Relaxed point defects in La4Au (I4/m)

Each is one defect in a periodic cell, named by the atoms that it adds and removes. Nearby atoms may have rearranged, and its site needn't be the most stable one. Unless it was free, the lattice is the bulk crystal's, which may come from another functional.

One La vacancy (Au12La47), relaxed in PBEsol:
59
Lattice="-9.0634 9.0634 0 9.0634 0 11.2708 18.1268 18.1268 22.5415" pbc="T T T"
La -0.626 2.435 1.82
La -6.676 9.714 1.957
La -2.042 5.253 3.697
La 0.744 6.59 5.578
La -2.506 8.33 5.588
La 5.286 2.131 7.529
La 3.831 6.937 7.505
Au -0.149 8.968 7.519
La 2.387 9.714 9.314
La 6.543 8.394 9.442
Au 4.458 4.56 9.467
La -0.626 11.498 9.451
La 6.916 5.331 11.271
La 3.723 7.075 11.271
La 4.559 11.561 11.271
Au 0.026 18.024 11.271
La 9.753 6.511 13.128
La 6.543 8.394 13.1
La 8.233 11.482 13.127
Au 4.826 13.771 13.376
La 11.281 3.838 14.928
Au 9.026 9.016 14.979
La 5.296 11.147 15.038
La 11.154 12.841 15.04
La 7.165 14.403 15.142
La 3.785 16.156 15.057
Au 4.601 13.646 16.832
La 11.466 9.774 16.949
La 8.377 11.499 16.944
La 9.807 15.653 16.963
La 6.557 17.394 16.954
Au 4.601 22.709 16.98
La 14.36 11.147 18.774
La 7.022 14.316 18.845
La 12.849 16.156 18.756
Au 9.026 18.079 18.833
La 11.281 12.901 18.884
Au 13.89 13.771 20.436
La 9.753 15.575 20.684
La 15.58 17.357 20.683
La 11.504 18.805 20.683
La 8.233 20.546 20.686
La 16.112 14.315 22.542
La 12.795 15.783 22.542
Au 18.042 17.986 22.542
La 14.358 20.204 22.542
La 11.074 21.901 22.542
Au 13.521 22.686 24.345
La 18.852 15.628 24.443
La 15.58 17.357 24.4
La 11.504 18.805 24.4
Au 17.978 18.031 26.293
La 14.35 20.258 26.283
La 12.894 25.064 26.307
La 20.529 18.838 28.134
La 17.44 20.562 28.139
La 16.228 23.467 29.941
La 20.217 21.904 30.043
La 18.852 24.691 31.911

One Au vacancy (Au11La48), relaxed in PBEsol:
59
Lattice="-9.0634 9.0634 0 9.0634 0 11.2708 18.1268 18.1268 22.5415" pbc="T T T"
La -0.707 2.417 1.808
La 2.06 3.786 3.745
La -2.067 5.252 3.752
Au 4.532 4.532 5.635
La 0.74 6.609 5.656
La -2.454 8.323 5.656
La 5.277 2.06 7.526
La 3.786 7.003 7.526
Au 0 9.063 7.572
Au 4.532 4.532 9.367
La 6.61 8.332 9.393
La 2.417 9.771 9.463
La -0.707 11.48 9.463
La 6.979 5.247 11.271
La 3.819 6.99 11.271
Au 9.063 9.063 11.271
La 5.247 11.148 11.271
La 2.073 12.882 11.271
La 9.794 6.61 13.148
La 6.61 8.332 13.148
La 2.417 9.771 13.079
La 8.332 11.517 13.148
Au 4.532 13.595 13.174
La 5.252 11.13 15.023
La 11.13 12.875 15.023
La 7.003 14.341 15.015
La 3.811 16.06 15.023
Au 9.063 9.063 15.058
La 11.518 9.803 16.927
La 8.323 11.518 16.927
Au 13.595 13.595 16.906
La 9.803 15.672 16.885
La 6.609 17.387 16.885
La 14.315 11.13 18.789
La 11.124 12.849 18.797
La 6.997 14.315 18.789
La 12.875 16.06 18.789
Au 9.063 18.127 18.754
Au 13.595 13.595 20.638
La 9.794 15.674 20.664
La 15.71 17.419 20.733
La 11.517 18.858 20.664
La 8.332 20.58 20.664
La 16.053 14.308 22.542
La 12.88 16.042 22.542
La 14.308 20.2 22.542
La 11.148 21.943 22.542
La 18.834 15.71 24.35
La 15.71 17.419 24.35
La 11.517 18.858 24.419
Au 13.595 22.658 24.445
Au 18.127 18.127 26.24
La 14.341 20.187 26.286
La 12.849 25.13 26.286
La 20.581 18.867 28.156
La 17.387 20.581 28.156
La 20.194 21.938 30.06
La 16.067 23.404 30.068
La 18.834 24.774 32.004
